Relaxed structures from a DFT study of the reaction MoO2Cl2 → MoO2Cl* + Cl* (dissociative adsorption) on bare Mo(110)

They can include metastable forms and reference structures, such as a clean host or a free molecule. Learned potentials proposed many of the starting structures, and made any amorphous part.

A slab (Cl2Mo65O2), relaxed in r2SCAN+rVV10 with the first 32 atoms held:
69
Lattice="10.8912 0 0 -3.6304 10.2683 0 0 0 25" pbc="T T F"
Mo 0.908 1.284 6
Mo 3.63 1.284 6
Mo 6.353 1.284 6
Mo 9.076 1.284 6
Mo 0 3.851 6
Mo 2.723 3.851 6
Mo 5.446 3.851 6
Mo 8.168 3.851 6
Mo -0.908 6.418 6
Mo 1.815 6.418 6
Mo 4.538 6.418 6
Mo 7.261 6.418 6
Mo -1.815 8.985 6
Mo 0.908 8.985 6
Mo 3.63 8.985 6
Mo 6.353 8.985 6
Mo 0 0 8.223
Mo 2.723 0 8.223
Mo 5.446 0 8.223
Mo 8.168 0 8.223
Mo -0.908 2.567 8.223
Mo 1.815 2.567 8.223
Mo 4.538 2.567 8.223
Mo 7.261 2.567 8.223
Mo -1.815 5.134 8.223
Mo 0.908 5.134 8.223
Mo 3.63 5.134 8.223
Mo 6.353 5.134 8.223
Mo -2.723 7.701 8.223
Mo 0 7.701 8.223
Mo 2.723 7.701 8.223
Mo 5.446 7.701 8.223
Mo 0.878 1.215 10.395
Mo 8.174 3.847 10.433
Mo -0.012 3.869 10.422
Mo 2.75 3.893 10.433
Mo 5.454 3.879 10.434
Mo 3.624 1.278 10.467
Mo 6.339 1.278 10.465
Mo 9.072 1.273 10.454
Mo -0.881 6.412 10.457
Mo 1.821 6.42 10.471
Mo 4.536 6.438 10.462
Mo 7.268 6.42 10.475
Mo -1.824 8.968 10.464
Mo 0.889 9.004 10.492
Mo 3.621 8.982 10.452
Mo 6.331 8.971 10.466
Mo 1.694 2.573 12.434
Mo 0.006 0.023 12.618
Mo 7.303 2.574 12.58
Mo 9.916 2.575 12.578
Mo -1.776 5.115 12.584
Mo 6.383 5.134 12.551
Mo -2.706 7.712 12.567
Mo 0.008 7.681 12.594
Mo 2.708 7.697 12.592
Mo 5.424 7.706 12.576
Mo 4.502 10.261 12.592
Mo 4.664 2.594 12.683
Mo 3.634 5.109 12.68
Mo 1.849 10.25 12.668
Mo 0.849 5.132 12.768
Mo -0.918 10.243 12.753
O 4.169 0.973 13.977
O 4.128 3.886 14.248
Mo 2.725 2.473 14.46
Cl 1.384 0.301 14.944
Cl 1.275 4.364 15.185

A slab (Cl2Mo65O2), relaxed in r2SCAN+rVV10 with the first 32 atoms held:
69
Lattice="10.8912 0 0 -3.6304 10.2683 0 0 0 25" pbc="T T F"
Mo 0.908 1.284 6
Mo 3.63 1.284 6
Mo 6.353 1.284 6
Mo 9.076 1.284 6
Mo 0 3.851 6
Mo 2.723 3.851 6
Mo 5.446 3.851 6
Mo 8.168 3.851 6
Mo -0.908 6.418 6
Mo 1.815 6.418 6
Mo 4.538 6.418 6
Mo 7.261 6.418 6
Mo -1.815 8.985 6
Mo 0.908 8.985 6
Mo 3.63 8.985 6
Mo 6.353 8.985 6
Mo 0 0 8.223
Mo 2.723 0 8.223
Mo 5.446 0 8.223
Mo 8.168 0 8.223
Mo -0.908 2.567 8.223
Mo 1.815 2.567 8.223
Mo 4.538 2.567 8.223
Mo 7.261 2.567 8.223
Mo -1.815 5.134 8.223
Mo 0.908 5.134 8.223
Mo 3.63 5.134 8.223
Mo 6.353 5.134 8.223
Mo -2.723 7.701 8.223
Mo 0 7.701 8.223
Mo 2.723 7.701 8.223
Mo 5.446 7.701 8.223
Mo 3.614 1.24 10.421
Mo -0.002 3.85 10.45
Mo 2.707 3.856 10.444
Mo 5.489 3.876 10.417
Mo 8.172 3.862 10.448
Mo -1.822 8.961 10.449
Mo 0.908 1.275 10.467
Mo 6.341 1.278 10.457
Mo 9.068 1.295 10.471
Mo -0.908 6.418 10.466
Mo 1.827 6.405 10.462
Mo 4.55 6.408 10.469
Mo 7.269 6.429 10.453
Mo 0.902 8.971 10.455
Mo 3.616 8.992 10.458
Mo 6.356 8.986 10.45
Mo 4.474 2.542 12.474
Mo -0.889 2.551 12.59
Mo 1.773 2.617 12.644
Mo 0.947 5.117 12.592
Mo 9.069 5.136 12.561
Mo -2.703 7.719 12.584
Mo 0.009 7.739 12.58
Mo 2.73 7.69 12.586
Mo 5.467 7.705 12.57
Mo 4.581 10.236 12.565
Mo -3.599 10.266 12.579
Mo 2.757 0.033 12.654
Mo 7.216 2.595 12.689
Mo 6.344 5.105 12.663
Mo 3.623 5.166 12.659
Mo 1.918 10.162 12.839
O 3.163 1.736 13.889
Mo 5.436 2.17 14.618
O 5.321 0.312 14.712
Cl 4.981 4.742 14.881
Cl 7.785 2.347 15.14

A slab (Cl2Mo65O2), relaxed in r2SCAN+rVV10 with the first 32 atoms held:
69
Lattice="10.8912 0 0 -3.6304 10.2683 0 0 0 25" pbc="T T F"
Mo 0.908 1.284 6
Mo 3.63 1.284 6
Mo 6.353 1.284 6
Mo 9.076 1.284 6
Mo 0 3.851 6
Mo 2.723 3.851 6
Mo 5.446 3.851 6
Mo 8.168 3.851 6
Mo -0.908 6.418 6
Mo 1.815 6.418 6
Mo 4.538 6.418 6
Mo 7.261 6.418 6
Mo -1.815 8.985 6
Mo 0.908 8.985 6
Mo 3.63 8.985 6
Mo 6.353 8.985 6
Mo 0 0 8.223
Mo 2.723 0 8.223
Mo 5.446 0 8.223
Mo 8.168 0 8.223
Mo -0.908 2.567 8.223
Mo 1.815 2.567 8.223
Mo 4.538 2.567 8.223
Mo 7.261 2.567 8.223
Mo -1.815 5.134 8.223
Mo 0.908 5.134 8.223
Mo 3.63 5.134 8.223
Mo 6.353 5.134 8.223
Mo -2.723 7.701 8.223
Mo 0 7.701 8.223
Mo 2.723 7.701 8.223
Mo 5.446 7.701 8.223
Mo 3.595 1.248 10.431
Mo 2.692 3.845 10.419
Mo 5.51 3.891 10.406
Mo 8.191 3.85 10.43
Mo 1.821 6.406 10.435
Mo 0.896 8.973 10.44
Mo 6.348 9.009 10.443
Mo 0.901 1.279 10.464
Mo 6.349 1.302 10.465
Mo 9.047 1.311 10.485
Mo 0.018 3.83 10.467
Mo -0.902 6.409 10.458
Mo 4.538 6.422 10.462
Mo 7.264 6.446 10.481
Mo -1.831 8.979 10.465
Mo 3.637 8.992 10.452
Mo 4.501 2.681 12.433
Mo 9.978 2.563 12.586
Mo 0.956 5.111 12.586
Mo 6.467 5.091 12.573
Mo 9.057 5.095 12.582
Mo 3.592 5.198 12.616
Mo -0.002 7.64 12.551
Mo -2.708 7.71 12.568
Mo 2.685 7.701 12.574
Mo 5.416 7.733 12.641
Mo 1.817 10.133 12.643
Mo 4.529 10.223 12.585
Mo -3.624 10.256 12.59
Mo 2.697 0.04 12.662
Mo 1.806 2.58 12.756
Mo 7.21 2.554 12.94
O 0.44 10.186 14.206
Mo 4.848 1.715 14.511
Cl 5.139 5.991 14.507
O 6.624 2.286 14.768
Cl 2.501 2.3 15.217

A slab (Cl2Mo65O2), relaxed in r2SCAN+rVV10 with the first 32 atoms held:
69
Lattice="10.8912 0 0 -3.6304 10.2683 0 0 0 25" pbc="T T F"
Mo 0.908 1.284 6
Mo 3.63 1.284 6
Mo 6.353 1.284 6
Mo 9.076 1.284 6
Mo 0 3.851 6
Mo 2.723 3.851 6
Mo 5.446 3.851 6
Mo 8.168 3.851 6
Mo -0.908 6.418 6
Mo 1.815 6.418 6
Mo 4.538 6.418 6
Mo 7.261 6.418 6
Mo -1.815 8.985 6
Mo 0.908 8.985 6
Mo 3.63 8.985 6
Mo 6.353 8.985 6
Mo 0 0 8.223
Mo 2.723 0 8.223
Mo 5.446 0 8.223
Mo 8.168 0 8.223
Mo -0.908 2.567 8.223
Mo 1.815 2.567 8.223
Mo 4.538 2.567 8.223
Mo 7.261 2.567 8.223
Mo -1.815 5.134 8.223
Mo 0.908 5.134 8.223
Mo 3.63 5.134 8.223
Mo 6.353 5.134 8.223
Mo -2.723 7.701 8.223
Mo 0 7.701 8.223
Mo 2.723 7.701 8.223
Mo 5.446 7.701 8.223
Mo 3.603 1.24 10.406
Mo 0.892 1.273 10.438
Mo 2.723 3.833 10.436
Mo 7.267 6.447 10.438
Mo 0.912 8.966 10.443
Mo 6.343 9.003 10.447
Mo 6.35 1.281 10.467
Mo 9.069 1.289 10.452
Mo 0.014 3.842 10.461
Mo 8.169 3.848 10.467
Mo 5.444 3.866 10.457
Mo -0.893 6.399 10.471
Mo 1.816 6.41 10.462
Mo 4.564 6.434 10.463
Mo -1.821 8.979 10.466
Mo 3.629 8.991 10.471
Mo 4.494 2.468 12.541
Mo -0.931 10.261 12.531
Mo -0.886 2.558 12.57
Mo 1.806 2.578 12.608
Mo -1.771 5.148 12.59
Mo 0.923 5.171 12.646
Mo 6.409 5.153 12.636
Mo 0.014 7.695 12.599
Mo 8.151 7.701 12.556
Mo 2.639 7.804 12.587
Mo 4.543 10.265 12.581
Mo 7.23 10.265 12.591
Mo 5.48 0.003 12.681
Mo 7.335 2.61 12.708
Mo 3.607 5.184 12.655
Mo 5.43 7.658 12.693
O 5.059 5.997 14.01
O 7.022 3.909 14.255
Mo 5.035 3.896 14.422
Cl 2.339 4.162 14.729
Cl 4.953 1.406 14.912

A slab (Cl2Mo65O2), relaxed in r2SCAN+rVV10 with the first 32 atoms held:
69
Lattice="10.8912 0 0 -3.6304 10.2683 0 0 0 25" pbc="T T F"
Mo 0.908 1.284 6
Mo 3.63 1.284 6
Mo 6.353 1.284 6
Mo 9.076 1.284 6
Mo 0 3.851 6
Mo 2.723 3.851 6
Mo 5.446 3.851 6
Mo 8.168 3.851 6
Mo -0.908 6.418 6
Mo 1.815 6.418 6
Mo 4.538 6.418 6
Mo 7.261 6.418 6
Mo -1.815 8.985 6
Mo 0.908 8.985 6
Mo 3.63 8.985 6
Mo 6.353 8.985 6
Mo 0 0 8.223
Mo 2.723 0 8.223
Mo 5.446 0 8.223
Mo 8.168 0 8.223
Mo -0.908 2.567 8.223
Mo 1.815 2.567 8.223
Mo 4.538 2.567 8.223
Mo 7.261 2.567 8.223
Mo -1.815 5.134 8.223
Mo 0.908 5.134 8.223
Mo 3.63 5.134 8.223
Mo 6.353 5.134 8.223
Mo -2.723 7.701 8.223
Mo 0 7.701 8.223
Mo 2.723 7.701 8.223
Mo 5.446 7.701 8.223
Mo 0.871 1.255 10.424
Mo 3.636 1.264 10.427
Mo 2.725 3.846 10.445
Mo 1.809 6.432 10.436
Mo 4.57 6.439 10.429
Mo 7.275 6.412 10.443
Mo 0.892 8.983 10.434
Mo 6.345 1.291 10.475
Mo 9.053 1.294 10.463
Mo 0 3.842 10.476
Mo 5.453 3.859 10.481
Mo 8.174 3.87 10.451
Mo -0.894 6.416 10.469
Mo -1.812 8.974 10.453
Mo 3.618 9.005 10.472
Mo 6.35 8.986 10.46
Mo 5.431 7.704 12.549
Mo 7.258 10.263 12.548
Mo 5.415 0.08 12.618
Mo 1.838 2.45 12.555
Mo 7.377 2.55 12.622
Mo 8.954 5.177 12.584
Mo 3.589 5.25 12.572
Mo 0 7.674 12.592
Mo 2.695 7.703 12.574
Mo 8.149 7.679 12.592
Mo 4.609 10.236 12.642
Mo -0.863 10.258 12.586
Mo -0.871 2.633 12.697
Mo 4.49 2.615 12.712
Mo 0.879 5.136 12.699
Mo 6.321 5.056 12.717
O 0.641 3.452 13.964
O 4.827 4.281 13.971
Mo 2.71 3.839 14.406
Cl 6.901 0.903 14.534
Cl 2.86 3.684 16.698

A slab (Cl2Mo65O2), relaxed in r2SCAN+rVV10 with the first 32 atoms held:
69
Lattice="10.8912 0 0 -3.6304 10.2683 0 0 0 25" pbc="T T F"
Mo 0.908 1.284 6
Mo 3.63 1.284 6
Mo 6.353 1.284 6
Mo 9.076 1.284 6
Mo 0 3.851 6
Mo 2.723 3.851 6
Mo 5.446 3.851 6
Mo 8.168 3.851 6
Mo -0.908 6.418 6
Mo 1.815 6.418 6
Mo 4.538 6.418 6
Mo 7.261 6.418 6
Mo -1.815 8.985 6
Mo 0.908 8.985 6
Mo 3.63 8.985 6
Mo 6.353 8.985 6
Mo 0 0 8.223
Mo 2.723 0 8.223
Mo 5.446 0 8.223
Mo 8.168 0 8.223
Mo -0.908 2.567 8.223
Mo 1.815 2.567 8.223
Mo 4.538 2.567 8.223
Mo 7.261 2.567 8.223
Mo -1.815 5.134 8.223
Mo 0.908 5.134 8.223
Mo 3.63 5.134 8.223
Mo 6.353 5.134 8.223
Mo -2.723 7.701 8.223
Mo 0 7.701 8.223
Mo 2.723 7.701 8.223
Mo 5.446 7.701 8.223
Mo 0.877 1.26 10.423
Mo 3.646 1.269 10.441
Mo 2.728 3.847 10.447
Mo 1.806 6.433 10.427
Mo 4.569 6.438 10.426
Mo 7.275 6.416 10.443
Mo 0.899 8.967 10.424
Mo 6.339 1.292 10.475
Mo 9.063 1.29 10.453
Mo 0.001 3.839 10.475
Mo 5.451 3.852 10.502
Mo 8.177 3.858 10.465
Mo -0.9 6.41 10.464
Mo -1.808 8.977 10.454
Mo 3.621 8.998 10.46
Mo 6.351 8.986 10.462
Mo 5.437 7.705 12.548
Mo 5.458 0.017 12.606
Mo 1.851 2.444 12.563
Mo 7.416 2.512 12.627
Mo 8.954 5.178 12.585
Mo 3.588 5.256 12.559
Mo 0.003 7.666 12.582
Mo 2.695 7.733 12.587
Mo 8.16 7.671 12.598
Mo 4.612 10.249 12.607
Mo -3.62 10.259 12.553
Mo -0.886 10.253 12.578
Mo -0.875 2.623 12.712
Mo 0.882 5.133 12.687
Mo 6.313 5.097 12.714
Mo 4.504 2.609 12.783
O 0.661 3.456 13.966
O 4.828 4.356 13.968
Mo 2.722 3.853 14.41
Cl 5.987 1.568 14.54
Cl 2.898 3.64 16.693

A slab (Cl2Mo65O2), relaxed in r2SCAN+rVV10 with the first 32 atoms held:
69
Lattice="10.8912 0 0 -3.6304 10.2683 0 0 0 25" pbc="T T F"
Mo 0.908 1.284 6
Mo 3.63 1.284 6
Mo 6.353 1.284 6
Mo 9.076 1.284 6
Mo 0 3.851 6
Mo 2.723 3.851 6
Mo 5.446 3.851 6
Mo 8.168 3.851 6
Mo -0.908 6.418 6
Mo 1.815 6.418 6
Mo 4.538 6.418 6
Mo 7.261 6.418 6
Mo -1.815 8.985 6
Mo 0.908 8.985 6
Mo 3.63 8.985 6
Mo 6.353 8.985 6
Mo 0 0 8.223
Mo 2.723 0 8.223
Mo 5.446 0 8.223
Mo 8.168 0 8.223
Mo -0.908 2.567 8.223
Mo 1.815 2.567 8.223
Mo 4.538 2.567 8.223
Mo 7.261 2.567 8.223
Mo -1.815 5.134 8.223
Mo 0.908 5.134 8.223
Mo 3.63 5.134 8.223
Mo 6.353 5.134 8.223
Mo -2.723 7.701 8.223
Mo 0 7.701 8.223
Mo 2.723 7.701 8.223
Mo 5.446 7.701 8.223
Mo 0.871 1.254 10.423
Mo 3.636 1.264 10.427
Mo 2.726 3.846 10.445
Mo 1.809 6.432 10.437
Mo 4.57 6.439 10.43
Mo 7.275 6.413 10.443
Mo 0.892 8.983 10.434
Mo 6.345 1.291 10.474
Mo 9.054 1.294 10.464
Mo 0 3.842 10.476
Mo 5.453 3.859 10.481
Mo 8.175 3.87 10.45
Mo -0.894 6.416 10.468
Mo -1.812 8.974 10.453
Mo 3.618 9.005 10.472
Mo 6.35 8.985 10.46
Mo 5.429 7.703 12.55
Mo 7.257 10.262 12.548
Mo 5.415 0.08 12.618
Mo 1.838 2.449 12.553
Mo 7.378 2.55 12.621
Mo 3.587 5.247 12.575
Mo 8.955 5.177 12.584
Mo -0.001 7.674 12.593
Mo 2.696 7.703 12.575
Mo 8.149 7.679 12.591
Mo 4.609 10.235 12.642
Mo -0.862 10.257 12.587
Mo -0.87 2.634 12.696
Mo 4.489 2.615 12.714
Mo 0.875 5.139 12.696
Mo 6.321 5.057 12.717
O 0.652 3.455 13.967
O 4.835 4.283 13.969
Mo 2.713 3.826 14.409
Cl 6.901 0.902 14.534
Cl 2.918 3.593 16.69

A slab (Cl2Mo65O2), relaxed in r2SCAN+rVV10 with the first 32 atoms held:
69
Lattice="10.8912 0 0 -3.6304 10.2683 0 0 0 25" pbc="T T F"
Mo 0.908 1.284 6
Mo 3.63 1.284 6
Mo 6.353 1.284 6
Mo 9.076 1.284 6
Mo 0 3.851 6
Mo 2.723 3.851 6
Mo 5.446 3.851 6
Mo 8.168 3.851 6
Mo -0.908 6.418 6
Mo 1.815 6.418 6
Mo 4.538 6.418 6
Mo 7.261 6.418 6
Mo -1.815 8.985 6
Mo 0.908 8.985 6
Mo 3.63 8.985 6
Mo 6.353 8.985 6
Mo 0 0 8.223
Mo 2.723 0 8.223
Mo 5.446 0 8.223
Mo 8.168 0 8.223
Mo -0.908 2.567 8.223
Mo 1.815 2.567 8.223
Mo 4.538 2.567 8.223
Mo 7.261 2.567 8.223
Mo -1.815 5.134 8.223
Mo 0.908 5.134 8.223
Mo 3.63 5.134 8.223
Mo 6.353 5.134 8.223
Mo -2.723 7.701 8.223
Mo 0 7.701 8.223
Mo 2.723 7.701 8.223
Mo 5.446 7.701 8.223
Mo 3.625 1.246 10.433
Mo 9.086 1.27 10.444
Mo 2.714 3.869 10.435
Mo -0.893 6.41 10.442
Mo 4.531 6.429 10.448
Mo 7.296 6.428 10.43
Mo 0.916 8.973 10.438
Mo 6.34 8.974 10.434
Mo 0.917 1.282 10.462
Mo 6.351 1.276 10.474
Mo 8.174 3.849 10.472
Mo 0.004 3.865 10.459
Mo 5.436 3.857 10.458
Mo 1.822 6.414 10.465
Mo -1.818 8.988 10.475
Mo 3.613 8.983 10.464
Mo -2.708 7.669 12.543
Mo 9.985 2.535 12.56
Mo 1.792 2.566 12.611
Mo 4.473 2.616 12.567
Mo 0.845 5.111 12.576
Mo 6.286 5.197 12.588
Mo 0.001 7.69 12.596
Mo 5.46 7.702 12.591
Mo 2.707 7.761 12.57
Mo -0.802 10.207 12.595
Mo 4.65 10.24 12.572
Mo 5.479 0.082 12.708
Mo 7.407 2.464 12.717
Mo 3.613 5.145 12.748
Mo 9.018 5.065 12.707
Mo -3.624 10.263 12.658
O 5.837 1.849 13.981
O 7.46 4.152 13.989
Cl 1.536 0.856 14.529
Mo 5.352 3.919 14.457
Cl 3.567 5.155 15.351
